Relaxed point defects in Al2SnO4 (Ama2)

Each is one defect in a periodic cell, named by the atoms that it adds and removes. Nearby atoms may have rearranged, and its site needn't be the most stable one. Unless it was free, the lattice is the bulk crystal's, which may come from another functional.

Al in place of one O atom (Al17O31Sn8, charge +4, atomic moments summing to 0.4 μB), loosely relaxed in r2SCAN:
56
Lattice="8.3105 0 -5.0355 -8.3105 0 -5.0355 0 9.4036 -5.0355" pbc="T T T"
O 0.343 9.255 -14.731
Sn 2.078 9.375 -13.26
Sn -2.148 8.868 -12.599
Al 0.407 6.298 -12.483
O 0.025 4.69 -11.977
O 2.078 6.44 -11.901
O -3.548 7.318 -11.803
O -0.546 7.607 -11.814
Sn 2.08 5.085 -10.257
Al 0.292 1.496 -10.249
Sn -1.997 4.257 -10.159
Al -3.701 7.71 -10.089
Al -0.401 7.872 -10.066
Al 4.557 7.872 -10.066
O -4.502 9.252 -9.699
O -2.081 7.824 -9.397
O 6.236 7.822 -9.396
O -0.594 2.681 -9.346
O -3.594 2.944 -9.34
O 0.561 6.579 -9.338
O 3.594 6.579 -9.338
O -4.674 6.514 -9.212
Al -3.709 3.148 -7.592
Al -0.461 3.07 -7.646
Al 4.616 3.068 -7.647
Al 0.557 6.299 -7.62
Al 3.598 6.298 -7.62
Sn -2.008 8.87 -7.563
O 0.604 4.499 -7.415
O 3.55 4.498 -7.419
Al -4.561 6.297 -7.447
O -4.632 1.818 -6.882
O -2.029 3.139 -6.915
O 6.184 3.138 -6.915
Al 2.078 3.442 -6.893
O -4.182 4.69 -6.938
O -0.607 7.321 -6.768
O -3.607 7.606 -6.778
O 0.745 2.143 -6.727
O 3.411 2.144 -6.726
O 2.078 6.583 -6.725
Al -4.449 1.495 -5.213
Sn -2.158 4.258 -5.122
Al -0.455 7.711 -5.052
Al 0.465 1.679 -5.01
Al 3.691 1.68 -5.009
Sn 2.078 5.403 -4.959
O 0.104 0.056 -4.557
O 4.051 0.057 -4.559
O 2.078 1.882 -4.304
O -3.56 2.678 -4.311
O -0.562 2.943 -4.307
O 0.521 6.517 -4.176
Sn 2.077 0.37 -2.816
Al -0.447 3.147 -2.559
O 0.475 1.816 -1.847

Al in place of one O atom (Al17O31Sn8, charge -2, atomic moments summing to 0.5 μB), loosely relaxed in r2SCAN:
56
Lattice="8.3105 0 -5.0355 -8.3105 0 -5.0355 0 9.4036 -5.0355" pbc="T T T"
Al 0.478 6.242 -12.552
O 0.087 4.608 -12.148
O 2.143 6.331 -11.874
O -0.456 7.387 -11.674
O -3.612 7.548 -11.737
Sn -2.094 4.292 -10.294
Al 0.164 1.509 -10.171
Sn 2.09 5.175 -10.096
Al 4.691 7.766 -10.094
Al -3.668 7.826 -10.038
Al -0.427 7.783 -9.993
O 6.368 7.918 -9.557
O -4.316 9.353 -9.553
O 1.847 1.618 -9.511
O -0.475 3.047 -9.384
O 0.231 9.305 -9.36
O -3.624 2.819 -9.345
O -4.667 6.525 -9.278
O 3.641 6.651 -9.26
O -2.052 7.633 -9.26
O 0.58 6.51 -9.227
Sn 1.567 0.057 -7.997
Al -3.734 3.031 -7.592
Al 4.587 3.109 -7.644
Al -0.407 3.178 -7.623
Sn -2.009 9.003 -7.579
Al -4.532 6.261 -7.545
Al 0.453 6.328 -7.481
Al 3.768 6.362 -7.508
O 4.245 4.739 -7.165
O -4.036 4.665 -7.104
O 6.244 3.015 -6.967
O -0.156 4.78 -7.016
Sn -1.771 0.259 -6.86
O 3.605 1.958 -6.86
O -2.062 2.896 -6.937
O -4.771 1.879 -6.775
O 0.565 1.989 -6.799
O 2.103 6.34 -6.833
O -3.542 7.482 -6.777
O -0.382 7.673 -6.732
Al 3.638 1.661 -5.189
Sn -2.092 4.175 -5.21
Al 0.436 1.497 -5.111
Sn 2.133 5.158 -5.08
Al -4.766 1.547 -5.022
Al -0.189 7.971 -4.955
O 4.416 0.106 -4.8
Al 6.224 0.388 -4.401
O 2.081 1.673 -4.379
O -3.696 2.817 -4.349
O -0.551 2.78 -4.341
O 0.568 6.487 -4.24
Sn 1.962 0.387 -2.658
Al -0.435 3.055 -2.612
O 0.491 1.77 -1.853

Al in place of one O atom (Al17O31Sn8, charge -4, atomic moments summing to 0.5 μB), loosely relaxed in r2SCAN:
56
Lattice="8.3105 0 -5.0355 -8.3105 0 -5.0355 0 9.4036 -5.0355" pbc="T T T"
Sn 1.962 9.109 -13.183
Sn -2.107 9.066 -12.818
Al 0.43 6.314 -12.621
O -0.104 4.761 -12.056
O 2.074 6.377 -11.93
O -0.481 7.669 -11.871
O -3.683 7.588 -11.838
Al -0.37 7.932 -10.154
Sn -2.185 4.388 -10.102
Sn 2.17 5.227 -10.149
Al -3.564 7.664 -10.086
Al 4.568 7.842 -10.12
Al 0.441 1.663 -9.831
O -3.771 9.33 -9.566
O -0.233 0.067 -9.51
O -0.667 2.942 -9.382
O 0.794 6.872 -9.439
O -1.925 7.592 -9.406
O 6.174 7.698 -9.407
O -4.472 6.458 -9.298
O 3.584 6.638 -9.287
O -3.571 2.903 -9.106
O -0.698 5.158 -7.962
Al 0.358 6.492 -7.759
Sn -2.06 9.092 -7.849
Al -0.378 3.465 -7.683
Al -4.589 6.257 -7.605
Al 4.605 3.16 -7.471
Al 3.621 6.316 -7.523
Al -3.556 3.154 -7.36
O 4.313 4.808 -7.143
Al 1.676 2.086 -6.988
O 1.927 6.197 -7.036
O -4.22 4.69 -6.934
O -1.892 3.028 -6.795
O -3.657 7.536 -6.794
O -0.478 7.734 -6.819
O -4.424 1.765 -6.709
O 6.169 2.926 -6.704
O 3.519 2.102 -6.52
Sn 1.479 4.476 -5.544
Sn -1.406 4.432 -5.133
Al -0.512 7.846 -5.072
Al -4.412 1.472 -4.977
O -6.136 1.2 -4.823
Al 0.56 1.618 -4.802
Al 3.688 1.688 -4.798
O 4.265 0.069 -4.562
O -0.19 0.094 -4.395
O 0.37 6.65 -4.227
O -3.751 2.744 -4.088
O -0.549 2.739 -3.987
O 2.137 1.669 -3.898
Al -0.515 3.104 -2.29
Sn 2.095 0.501 -2.155
O 0.509 1.885 -1.554

Al in place of one Sn atom (Al17O32Sn7, charge +1), loosely relaxed in r2SCAN:
56
Lattice="8.3105 0 -5.0355 -8.3105 0 -5.0355 0 9.4036 -5.0355" pbc="T T T"
O -0.05 9.369 -14.629
Sn -2.045 8.902 -12.692
Al 0.43 6.273 -12.581
O -0.061 4.685 -12.077
O 2.076 6.386 -11.897
O -3.612 7.532 -11.817
O -0.541 7.527 -11.815
Sn -2.053 4.279 -10.223
Al 0.407 1.535 -10.091
Sn 2.079 5.179 -10.144
Al -3.699 7.764 -10.072
Al -0.446 7.779 -10.07
Al 4.599 7.78 -10.072
O -4.11 9.367 -9.595
O 0.004 9.394 -9.648
O 4.151 9.394 -9.647
O -2.069 7.624 -9.355
O 6.221 7.623 -9.355
O 2.078 1.702 -9.328
O -3.609 2.848 -9.304
O -0.523 2.816 -9.304
O -4.7 6.52 -9.294
O 0.56 6.547 -9.295
O 3.595 6.548 -9.295
Sn -2.112 8.905 -7.655
Al 2.077 1.662 -7.632
Al -3.738 3.069 -7.556
Al -0.558 3.119 -7.587
Al 4.713 3.118 -7.587
Al 0.427 6.282 -7.551
Al 3.726 6.281 -7.551
Al -4.588 6.271 -7.545
O -0.112 4.699 -7.083
O 4.265 4.697 -7.085
O -4.099 4.684 -7.04
O 2.077 6.334 -6.863
O -4.737 1.823 -6.789
O 0.602 1.933 -6.797
O 3.553 1.931 -6.798
O -2.115 2.889 -6.823
O 6.271 2.892 -6.822
O -3.616 7.527 -6.781
O -0.546 7.532 -6.781
Sn -2.103 4.275 -5.19
Al -4.563 1.534 -5.058
Sn 2.078 5.179 -5.085
Al 0.428 1.6 -5.008
Al 3.728 1.6 -5.009
Al -0.459 7.765 -5.036
O 2.078 1.71 -4.372
O -3.634 2.813 -4.268
O -0.547 2.849 -4.269
O 0.543 6.522 -4.259
Sn 2.076 0.413 -2.649
Al -0.417 3.068 -2.521
O 0.581 1.823 -1.751

Sn in place of one O atom (Al16O31Sn9, charge +2), loosely relaxed in r2SCAN:
56
Lattice="8.3105 0 -5.0355 -8.3105 0 -5.0355 0 9.4036 -5.0355" pbc="T T T"
O 0.358 9.305 -14.627
Sn 2.092 9.237 -13.199
Sn -2.132 8.944 -12.611
Al 0.412 6.288 -12.521
O 0.042 4.685 -12.028
O 2.069 6.489 -11.866
O -0.588 7.546 -11.805
O -3.647 7.57 -11.784
Sn -2.091 4.269 -10.195
Sn 2.064 5.213 -10.151
Al 0.46 1.602 -10.077
Al -0.454 7.856 -10.068
Al -3.739 7.793 -10.043
Al 4.6 7.83 -10.031
O -4.483 9.325 -9.571
O -2.109 7.797 -9.36
O 6.269 7.802 -9.365
O 2.079 1.799 -9.268
O -3.635 2.888 -9.274
O 0.535 6.613 -9.28
O 3.633 6.558 -9.266
O -0.59 2.719 -9.23
O -4.716 6.559 -9.231
Sn -2.042 8.936 -7.564
Al -3.818 3.084 -7.53
Al -0.696 3.086 -7.524
Al 4.827 3.079 -7.548
Al -4.581 6.292 -7.475
Al 0.404 6.294 -7.548
Al 3.743 6.263 -7.528
Sn 1.982 3.175 -7.449
O 4.435 4.723 -7.063
O -0.309 4.751 -7.141
O -4.212 4.684 -6.992
O -4.773 1.806 -6.771
O 3.678 1.946 -6.779
O 6.369 2.889 -6.774
O 2.07 6.31 -6.834
O -2.228 2.892 -6.745
O -3.597 7.56 -6.744
O -0.522 7.576 -6.749
Al 0.427 1.681 -5.113
Sn -2.11 4.285 -5.133
Al -4.611 1.62 -5.038
Al 3.726 1.619 -5.031
Sn 2.083 5.209 -4.998
Al -0.412 7.786 -5.008
O -0.006 0.075 -4.65
O 4.133 0.022 -4.511
O 2.066 1.781 -4.415
O -0.521 2.918 -4.259
O -3.558 2.773 -4.237
O 0.556 6.542 -4.205
Sn 2.056 0.415 -2.741
Al -0.349 3.088 -2.505
O 0.603 1.816 -1.735

Sn in place of one O atom (Al16O31Sn9, charge +4), relaxed in r2SCAN:
56
Lattice="8.3105 0 -5.0355 -8.3105 0 -5.0355 0 9.4036 -5.0355" pbc="T T T"
Al 0.396 6.325 -12.601
Sn -2.098 8.836 -12.619
O -0.394 4.833 -12.068
O 2.052 6.297 -11.957
O -3.593 7.538 -11.785
O -0.52 7.594 -11.794
Sn -2.134 4.847 -10.596
Sn 2.112 5.286 -10.189
Al 1.111 2.754 -10.143
Al 4.491 7.783 -10.128
Al -3.73 7.76 -10.023
Al -0.413 7.821 -10.036
O 4.07 9.389 -9.714
O -4.029 9.366 -9.455
O -2.059 7.565 -9.397
O 2.255 1.748 -9.347
O -3.492 2.603 -9.306
O -4.699 6.461 -9.332
O 0.605 6.527 -9.332
O 3.567 6.469 -9.326
O 6.097 7.579 -9.334
O -0.38 2.934 -9.239
Sn -2.091 8.827 -7.693
Sn 2.096 0.501 -7.633
Al -3.673 3.014 -7.579
Al -4.576 6.184 -7.601
Al 0.509 6.256 -7.579
Al 3.771 6.29 -7.557
Al 4.643 3.046 -7.521
Al -0.379 3.102 -7.47
O 4.529 4.759 -7.116
O -4.146 4.597 -7.013
O -2.039 2.93 -6.854
O 0.097 4.681 -6.946
O 2.149 6.302 -6.896
O -0.655 7.331 -6.801
O -3.626 7.44 -6.802
O -4.628 1.774 -6.744
O 0.558 1.809 -6.724
O 3.536 1.925 -6.749
O 6.257 2.825 -6.721
Sn -2.137 4.166 -5.205
Sn 2.034 5.059 -5.161
Al -0.992 6.737 -5.204
Sn 6.537 1.375 -5.035
Al -4.419 1.527 -5.014
Al 0.377 1.586 -4.978
Al 3.531 1.597 -5.005
O -0.084 0.008 -4.426
O -0.612 2.897 -4.266
O 0.439 6.368 -4.283
O 1.983 1.745 -4.215
O -3.517 2.869 -4.244
Sn 1.993 0.519 -2.464
Al -0.492 3.161 -2.544
O 0.697 2.201 -1.675

Sn in place of one O atom (Al16O31Sn9, charge -2), loosely relaxed in r2SCAN:
56
Lattice="8.3105 0 -5.0355 -8.3105 0 -5.0355 0 9.4036 -5.0355" pbc="T T T"
Al 0.398 6.355 -12.545
O -0.227 4.797 -12.137
Sn -1.972 9.231 -12.106
O 2.051 6.353 -11.888
O -3.634 7.53 -11.755
O -0.476 7.582 -11.668
Sn -2.071 4.41 -10.393
Al 0.571 2.084 -10.191
Sn 2.06 5.174 -10.108
Al -3.7 7.801 -10.013
Al -0.452 7.797 -9.924
Al 4.535 7.757 -9.95
O -4.389 9.341 -9.565
O 2.148 1.833 -9.452
O 3.841 9.317 -9.481
O 0.248 9.356 -9.549
O -0.212 3.456 -9.357
O 5.965 6.937 -9.372
O -2.093 7.61 -9.297
O 0.521 6.487 -9.212
O -4.713 6.556 -9.247
O 3.38 6.597 -9.231
Sn 2.07 0.382 -7.88
Al -3.679 3.12 -7.686
Al 4.613 3.023 -7.637
Al -0.349 3.169 -7.609
Al 0.477 6.24 -7.47
Al -4.599 6.315 -7.513
Al 3.734 6.291 -7.524
Sn -2.071 8.983 -7.413
O 4.165 4.641 -7.187
O -2.021 3.009 -7.059
O -4.081 4.711 -7.09
O 6.249 2.969 -6.956
O 3.661 1.743 -6.86
O -4.571 1.817 -6.887
O 0.557 1.853 -6.842
O 0.121 4.659 -6.847
O 2.106 6.396 -6.778
O -0.666 7.332 -6.76
O -3.738 7.626 -6.702
Al -4.553 1.553 -5.151
Sn -2.094 4.218 -5.244
Al 0.498 1.589 -5.1
Al 3.75 1.559 -5.096
Sn 2.055 5.141 -5.061
Al -0.808 7.424 -4.984
Sn 7.002 0.497 -4.607
O 2.114 1.804 -4.416
O -0.524 2.818 -4.354
O 4.651 2.913 -4.392
O -3.569 2.764 -4.341
O 0.508 6.498 -4.229
Sn 2.124 0.379 -2.821
Al -0.447 3.166 -2.641
O 0.734 2.163 -1.855

Sn in place of one O atom (Al16O31Sn9, charge -4), loosely relaxed in r2SCAN:
56
Lattice="8.3105 0 -5.0355 -8.3105 0 -5.0355 0 9.4036 -5.0355" pbc="T T T"
Sn -1.39 9.286 -12.73
Al 0.557 6.365 -12.634
O 0.208 4.713 -12.281
O 2.158 6.443 -11.816
O -0.558 7.351 -11.717
O -3.865 7.526 -11.695
Sn -2.235 4.438 -10.389
Al 0.273 1.599 -10.214
Sn 2.064 5.143 -10.129
Al -3.598 7.809 -10.032
Al -0.393 7.807 -10.045
Al 4.637 7.769 -9.805
O -0.689 2.93 -9.524
O -3.657 2.91 -9.251
O 0.66 6.617 -9.262
O -1.977 7.703 -9.318
O 4.016 9.315 -9.323
O 3.62 6.439 -9.164
O 6.267 7.56 -9.226
O -4.492 6.607 -9.13
Al -0.634 3.387 -7.818
Sn 1.604 0.11 -7.642
Sn -2.29 9.16 -7.637
Al 4.552 3.017 -7.503
Al -3.735 3.092 -7.51
Al 0.325 6.339 -7.545
O -0.821 5.06 -7.372
Al 3.632 6.223 -7.399
Al -4.494 6.352 -7.422
Sn 1.73 2.936 -7.117
O 6.301 3.202 -7.054
O -2.086 2.87 -6.88
O -4.052 4.713 -6.927
O 4.312 4.693 -6.859
O 1.946 6.118 -6.83
O -0.458 7.682 -6.806
O -4.683 1.839 -6.709
O 4.405 1.524 -6.583
O -3.559 7.593 -6.555
Sn -2.08 4.219 -5.213
Al 0.658 1.673 -5.063
Al -0.564 7.828 -5.092
Al -4.672 1.502 -4.954
Al 3.814 1.507 -4.965
Sn 2.084 4.931 -4.973
O 0.165 0.027 -4.857
O 7.645 0.168 -4.933
O -6.389 1.22 -4.673
O -3.891 0.039 -4.445
O -0.506 2.793 -4.327
O 0.553 6.708 -4.292
O 2.2 1.735 -4.154
O -3.761 2.843 -4.236
Al -0.373 3.151 -2.616
Sn 2.224 0.387 -2.549
O 0.538 1.88 -1.854

Sn in place of one O atom (Al16O31Sn9, charge +3, atomic moments summing to 0.6 μB), loosely relaxed in r2SCAN:
56
Lattice="8.3105 0 -5.0355 -8.3105 0 -5.0355 0 9.4036 -5.0355" pbc="T T T"
Al 0.411 6.337 -12.576
Sn -2.069 8.966 -12.443
O -0.333 4.826 -12.054
O 2.07 6.303 -11.929
O -3.639 7.51 -11.774
O -0.461 7.624 -11.771
Sn -2.154 4.712 -10.613
Al 1.084 2.738 -10.196
Sn 2.073 5.301 -10.153
Al 4.508 7.783 -10.058
Al -3.727 7.758 -10.028
Al -0.419 7.836 -10.014
O 2.244 1.762 -9.393
O -2.064 7.59 -9.381
O -4.126 9.347 -9.448
O -3.471 2.606 -9.333
O -0.384 2.93 -9.284
O -4.707 6.479 -9.292
O 0.584 6.535 -9.292
O 3.538 6.477 -9.301
O 6.095 7.594 -9.265
Sn 2.099 0.477 -7.705
Sn -2.124 8.876 -7.651
Al -3.662 3.01 -7.608
Al 4.639 3.033 -7.573
Al -4.557 6.2 -7.563
Al -0.386 3.084 -7.516
Al 0.467 6.254 -7.541
Al 3.734 6.277 -7.534
O 4.417 4.718 -7.106
O -4.097 4.603 -7.039
O 0.044 4.666 -6.97
O -2.035 2.902 -6.876
O 2.109 6.309 -6.866
O -4.624 1.772 -6.784
O 0.567 1.807 -6.763
O 3.55 1.879 -6.809
O 6.248 2.887 -6.819
O -0.666 7.353 -6.753
O -3.629 7.459 -6.744
Sn -2.117 4.162 -5.246
Al -4.428 1.517 -5.056
Al 3.574 1.604 -5.06
Sn 2.06 5.091 -5.123
Al -0.999 6.786 -5.141
Al 0.409 1.6 -5.016
Sn 6.551 1.147 -4.862
O 4.087 0 -4.651
O 0.005 0.015 -4.428
O 2.023 1.772 -4.278
O -3.523 2.86 -4.298
O -0.582 2.907 -4.303
O 0.446 6.392 -4.26
Al -0.491 3.163 -2.572
Sn 2.002 0.522 -2.547
O 0.724 2.2 -1.743

Sn in place of one O atom (Al16O31Sn9, charge +1, atomic moments summing to 0.6 μB), loosely relaxed in r2SCAN:
56
Lattice="8.3105 0 -5.0355 -8.3105 0 -5.0355 0 9.4036 -5.0355" pbc="T T T"
O 0.288 9.322 -14.615
Sn 2.118 9.38 -13.196
Sn -2.1 8.921 -12.577
Al 0.421 6.273 -12.5
O -0.033 4.683 -12.008
O 2.074 6.464 -11.843
O -0.578 7.528 -11.764
O -3.628 7.561 -11.755
Sn -2.101 4.295 -10.297
Al 0.452 1.599 -10.122
Sn 2.066 5.182 -10.089
Al -3.707 7.805 -10.015
Al 4.587 7.811 -9.991
Al -0.418 7.867 -10.035
O -4.417 9.35 -9.564
O 2.078 1.75 -9.399
O -0.653 2.724 -9.352
O -3.648 2.898 -9.328
O -2.072 7.821 -9.333
O 6.252 7.778 -9.326
O -4.64 6.567 -9.204
O 0.559 6.628 -9.228
O 3.613 6.56 -9.207
Al -3.79 3.084 -7.582
Al -0.682 3.089 -7.648
Al 4.764 3.064 -7.609
Al -4.581 6.28 -7.459
Al 0.425 6.3 -7.496
Al 3.72 6.262 -7.465
Sn -2.066 8.924 -7.516
Sn 1.898 3.326 -7.186
O -0.332 4.753 -7.169
O 4.439 4.714 -7.077
O -4.126 4.683 -6.987
O 6.321 2.877 -6.852
O -4.744 1.803 -6.828
O 3.667 1.893 -6.821
O -2.191 2.865 -6.819
O 2.067 6.301 -6.748
O -3.593 7.537 -6.701
O -0.538 7.567 -6.719
Sn -2.114 4.289 -5.215
Al -4.614 1.622 -5.091
Al 3.733 1.607 -5.065
Al 0.464 1.712 -5.13
Al -0.427 7.782 -4.976
Sn 2.092 5.123 -4.83
O 0.042 0.093 -4.685
O 4.128 0.014 -4.523
O 2.092 1.771 -4.393
O -3.563 2.786 -4.302
O -0.508 2.933 -4.291
O 0.497 6.524 -4.18
Sn 2.062 0.42 -2.752
Al -0.382 3.087 -2.538
O 0.576 1.806 -1.788

Sn in place of one O atom (Al16O31Sn9, charge +5, atomic moments summing to 0.8 μB), loosely relaxed in r2SCAN:
56
Lattice="8.3105 0 -5.0355 -8.3105 0 -5.0355 0 9.4036 -5.0355" pbc="T T T"
Sn -2.061 8.821 -12.713
Al 0.402 6.338 -12.619
O -0.405 4.869 -12.036
O 2.062 6.312 -11.978
O -3.6 7.638 -11.824
O -0.5 7.65 -11.826
Sn -2.135 4.864 -10.551
Sn 2.126 5.278 -10.225
Al 4.501 7.787 -10.173
Al 1.099 2.695 -10.095
Al -0.415 7.813 -10.06
Al -3.707 7.797 -10.049
O -4.701 6.513 -9.368
O 0.627 6.545 -9.371
O 3.577 6.487 -9.357
O -2.051 7.476 -9.412
O 6.108 7.562 -9.378
O 2.27 1.678 -9.341
O -3.498 2.575 -9.28
O -0.423 2.747 -9.221
Sn -2.041 8.765 -7.755
Sn 2.076 0.513 -7.572
Al -3.675 3.012 -7.551
Al -4.573 6.203 -7.638
Al 0.523 6.227 -7.625
Al 3.78 6.336 -7.578
Al -0.409 3.039 -7.456
Al 4.609 3.115 -7.489
O 4.565 4.831 -7.082
O -4.147 4.615 -7.038
O 0.104 4.64 -7.042
O 2.153 6.309 -6.919
O -3.591 7.473 -6.858
O -2.056 2.895 -6.808
O -0.655 7.317 -6.845
O -4.614 1.763 -6.697
O 0.508 1.751 -6.658
O 3.491 1.998 -6.723
O 6.237 2.829 -6.709
Sn -2.128 4.163 -5.188
Sn 2.062 5.073 -5.181
Al -0.983 6.707 -5.235
Sn 6.429 1.357 -5.105
Al -4.372 1.541 -4.958
Al 3.493 1.612 -4.991
Al 0.312 1.559 -4.905
O 4.172 0.028 -4.766
O -3.802 0.012 -4.351
O -0.29 0.008 -4.319
O 0.445 6.363 -4.307
O 1.946 1.632 -4.191
O -3.544 2.937 -4.21
O -0.625 2.911 -4.219
Al -0.487 3.196 -2.503
Sn 1.998 0.53 -2.361
O 0.697 2.21 -1.653

Sn in place of one O atom (Al16O31Sn9, charge -1, atomic moments summing to 0.5 μB), loosely relaxed in r2SCAN:
56
Lattice="8.3105 0 -5.0355 -8.3105 0 -5.0355 0 9.4036 -5.0355" pbc="T T T"
Al 0.361 6.359 -12.545
O -0.273 4.812 -12.083
Sn -2.047 9.232 -12.107
O 2.02 6.357 -11.903
O -3.662 7.549 -11.757
O -0.514 7.611 -11.684
Sn -2.073 4.451 -10.398
Al 0.665 2.218 -10.187
Sn 2.046 5.193 -10.124
Al 4.483 7.736 -9.98
Al -3.747 7.815 -10.019
Al -0.464 7.812 -9.938
O 4.109 9.379 -9.558
Sn -0.906 0.302 -9.545
O -4.373 9.37 -9.525
O 0.149 9.382 -9.491
O 2.211 1.924 -9.429
O -3.593 2.861 -9.424
O -0.268 3.467 -9.356
O -4.742 6.563 -9.268
O 5.899 6.957 -9.349
O -2.12 7.689 -9.29
O 0.476 6.474 -9.24
O 3.307 6.646 -9.237
Sn 2.108 0.439 -7.876
Al -3.668 3.116 -7.694
Al 4.632 3.046 -7.631
Al -0.349 3.151 -7.602
Al 0.47 6.204 -7.503
Al -4.637 6.287 -7.544
Al 3.712 6.312 -7.54
Sn -2.098 8.878 -7.449
O 4.188 4.673 -7.222
O -4.108 4.696 -7.113
O -2.019 2.993 -7.039
O -4.586 1.832 -6.874
O 3.646 1.785 -6.866
O 6.256 2.946 -6.913
O 0.552 1.839 -6.824
O 0.173 4.624 -6.843
O 2.083 6.407 -6.788
O -0.759 7.211 -6.808
O -3.749 7.581 -6.728
Sn -2.079 4.195 -5.251
Al -4.51 1.58 -5.133
Al 0.488 1.582 -5.085
Al 3.748 1.577 -5.107
Sn 2.04 5.112 -5.103
Al -0.877 7.239 -5.037
O 2.122 1.748 -4.407
O -3.499 2.768 -4.332
O -0.508 2.837 -4.336
O 0.457 6.41 -4.24
Sn 2.076 0.495 -2.694
Al -0.459 3.188 -2.626
O 0.78 2.22 -1.864

Sn in place of one O atom (Al16O31Sn9, charge -3, atomic moments summing to 0.5 μB), loosely relaxed in r2SCAN:
56
Lattice="8.3105 0 -5.0355 -8.3105 0 -5.0355 0 9.4036 -5.0355" pbc="T T T"
Al 0.387 6.361 -12.512
O -0.248 4.787 -12.159
O 2.055 6.314 -11.869
O -3.651 7.292 -11.681
O -0.466 7.555 -11.616
Sn -2.078 4.431 -10.473
Al 0.588 2.112 -10.216
Sn 2.047 5.176 -10.069
Al -3.69 7.772 -10.036
Al -0.454 7.814 -9.904
Al 4.562 7.75 -9.909
Sn -1.234 0.511 -9.55
O -4.408 9.302 -9.62
O 2.162 1.86 -9.478
O 3.851 9.31 -9.495
O -0.202 3.502 -9.395
O 6.004 6.898 -9.438
O 0.32 9.331 -9.448
O 0.509 6.486 -9.186
O -4.726 6.553 -9.205
O 3.389 6.587 -9.207
O -2.093 7.646 -9.247
Sn 1.921 0.413 -7.903
Al 4.613 2.939 -7.677
Al -3.686 3.116 -7.717
Al -0.36 3.21 -7.648
Al 3.693 6.192 -7.505
Al -4.589 6.323 -7.478
Al 0.419 6.266 -7.447
Sn -2.096 9.019 -7.391
O 4.091 4.529 -7.238
O -2.027 2.941 -7.089
O -4.019 4.723 -7.113
O 6.253 2.958 -6.993
Sn -1.822 0.186 -6.92
O 3.699 1.665 -6.877
O -4.623 1.877 -6.903
O 0.752 2.087 -6.857
O -0.124 4.739 -6.853
O 2.053 6.294 -6.775
O -0.614 7.455 -6.731
O -3.737 7.631 -6.671
Sn -2.091 4.222 -5.274
Al -4.559 1.514 -5.188
Al 0.465 1.55 -5.167
Al 3.726 1.544 -5.118
Sn 2.081 5.154 -4.988
Al -0.773 7.467 -4.949
O 2.093 1.778 -4.449
O -3.541 2.686 -4.37
O -0.509 2.812 -4.389
O 4.639 2.899 -4.42
O 0.529 6.513 -4.2
Sn 2.12 0.343 -2.864
Al -0.444 3.155 -2.681
O 0.731 2.169 -1.879

Sn in place of one O atom (Al16O31Sn9, charge -5, atomic moments summing to 0.6 μB), loosely relaxed in r2SCAN:
56
Lattice="8.3105 0 -5.0355 -8.3105 0 -5.0355 0 9.4036 -5.0355" pbc="T T T"
Al 0.569 6.41 -12.674
Sn -1.443 9.239 -12.713
O 0.174 4.746 -12.443
O 2.135 6.482 -11.806
O -0.601 7.334 -11.738
O -3.901 7.498 -11.69
Sn -2.32 4.461 -10.368
Al 0.257 1.603 -10.219
Sn 2.164 5.122 -10.165
Al -0.369 7.792 -10.081
Al -3.6 7.759 -10.027
O 0.244 9.385 -9.928
Al 4.634 7.764 -9.796
O -0.671 2.966 -9.599
O -3.942 9.368 -9.433
O 0.697 6.644 -9.311
O -1.951 7.745 -9.348
O 4.066 9.324 -9.288
O 3.61 6.451 -9.158
O 6.271 7.574 -9.224
O -3.582 2.91 -9.099
O -4.398 6.556 -9.096
Al -0.664 3.399 -7.91
O -0.918 5.109 -7.67
Sn -2.338 9.124 -7.662
Sn 1.53 0.127 -7.633
Al 0.293 6.348 -7.628
Al 4.623 3.015 -7.517
Al 3.589 6.186 -7.387
Al -4.522 6.332 -7.419
Al -3.683 3.122 -7.336
Sn 1.699 2.864 -7.142
O 6.329 3.156 -6.992
O -4.222 4.703 -6.856
O 4.339 4.676 -6.936
O 1.887 6.078 -6.911
O -2 2.925 -6.832
O -0.502 7.651 -6.81
O -4.643 1.786 -6.657
O 4.316 1.626 -6.496
O -3.583 7.584 -6.543
Sn -1.394 4.421 -5.285
Sn 1.726 4.775 -5.081
Al -0.571 7.913 -5.106
O 7.534 0.238 -4.989
Al 0.697 1.63 -5.03
Al -4.708 1.441 -4.9
Al 3.878 1.554 -4.847
O -6.433 1.113 -4.687
O -0.522 2.626 -4.242
O -3.904 2.764 -4.164
O 0.647 7.074 -4.209
O 2.233 1.73 -4.117
Al -0.367 3.135 -2.581
Sn 2.246 0.389 -2.508
O 0.61 1.91 -1.832

Sn in place of one Al atom (Al15O32Sn9, charge +1), loosely relaxed in r2SCAN:
56
Lattice="8.3105 0 -5.0355 -8.3105 0 -5.0355 0 9.4036 -5.0355" pbc="T T T"
O -0.057 9.269 -14.517
Al 0.411 6.304 -12.567
Sn -2.093 8.903 -12.63
O -0.097 4.721 -12.109
O 2.044 6.403 -11.867
O -3.628 7.526 -11.791
O -0.574 7.549 -11.797
Sn -2.239 4.391 -10.314
Sn 0.377 1.63 -10.167
Sn 2.046 5.176 -10.14
Al -3.729 7.77 -10.045
Al -0.453 7.805 -10.05
Al 4.523 7.806 -10.049
O -4.13 9.385 -9.565
O 2.171 1.716 -9.339
O -3.628 2.876 -9.343
O -0.643 3.029 -9.263
O -4.735 6.542 -9.278
O 3.556 6.548 -9.272
O 0.533 6.555 -9.278
O -2.087 7.669 -9.346
O 6.149 7.672 -9.342
Sn 2.129 0.439 -7.604
Al -3.733 3.094 -7.592
Al 4.614 3.068 -7.61
Sn -2.122 8.921 -7.645
Al -0.482 3.144 -7.501
Al -4.629 6.286 -7.536
Al 0.431 6.302 -7.533
Al 3.708 6.271 -7.53
O -4.162 4.688 -7.051
O 4.245 4.682 -7.073
O -0.035 4.727 -6.981
O 6.235 2.939 -6.871
O -2.118 2.972 -6.858
O -4.693 1.801 -6.837
O 3.624 1.838 -6.821
O 0.53 1.852 -6.84
O 2.073 6.38 -6.837
O -0.578 7.535 -6.769
O -3.663 7.556 -6.759
Sn -2.163 4.305 -5.216
Al -4.531 1.565 -5.093
Al 0.41 1.618 -5.08
Al 3.698 1.641 -5.075
Sn 2.012 5.137 -5.108
Al -0.543 7.692 -5.025
O 0.002 0.01 -4.578
O 4.017 0.005 -4.526
O 2.057 1.751 -4.411
O -0.588 2.9 -4.379
O -3.6 2.843 -4.313
O 0.497 6.51 -4.248
Sn 2.208 0.354 -2.832
Al -0.509 3.166 -2.652
O 0.555 1.889 -2.018
